Au5Ge (R32)

Au5Ge was modelled from Cu5Ge (R32; itself a constructed crystal) by replacing Cu by Au.

We optimised the atoms and lattice with plane-wave PBEsol in our DFT code, keeping the symmetry. For comparison we relaxed it with the hybrid HSE06 (our DFT code), the machine-learned potential MACE-MPA-0 and r2SCAN (our DFT code).

Computing times, on virtual CPUs of a shared AMD EPYC server
Method | k-points | One run
PBEsol (our DFT code) | 10×10×10 | 1.8 min on 1 CPU
r2SCAN-L (VASP) | 10×10×10 | not given
r2SCAN (our DFT code) | 10×10×10 | 70 s on 1 CPU
HSE06 (our DFT code) | 8×8×8 | 79 s on 8 CPUs
MACE-MPA-0 | n/a | under 1 s on 1 CPU
One run is the wall time to compute the 6-atom cell from scratch, at fixed geometry with those k-points, plus any analysis of its bands, orbitals and charges, which differs between methods.

PBEsol: This metal's shear constants change too much with the k-mesh or smearing to give. HSE06 tends to make a metal's bands too wide and its moments too large, so a GGA is often nearer to measurement. The density of states is a broadened average over interpolated bands, and can be 20% or more from the value at the Fermi level itself.

Formation energy (eV/atom): PBEsol gives 0.015, HSE06 gives 0.054, MACE-MPA-0 gives 0.048, r2SCAN gives 0.084
Volume per atom (Å³): PBEsol gives 17.10, HSE06 gives 17.61, MACE-MPA-0 gives 18.18, r2SCAN gives 17.60
Bulk modulus (GPa): PBEsol gives 154, MACE-MPA-0 gives 117
Density of states at E_F (states/eV per atom): PBEsol gives 0.29, HSE06 gives 0.24, r2SCAN gives 0.28
Highest phonon at Γ (cm⁻¹): PBEsol gives 148, MACE-MPA-0 gives 124, r2SCAN gives 137

It has no band gap in PBEsol. It has none in HSE06 either.

At 0 K, PBEsol finds no imaginary vibration at the zone centre.

The crystal is trigonal (R32). Its primitive cell in POSCAR format:
Au5Ge
1.0
2.4976 1.442 4.7482
-2.4976 1.442 4.7482
0 -2.884 4.7482
Au Ge
5 1
Direct
0.1691 0.1691 0.1691
0.8309 0.8309 0.8309
0.3314 0.6686 0
0 0.3314 0.6686
0.6686 0 0.3314
0.5 0.5 0.5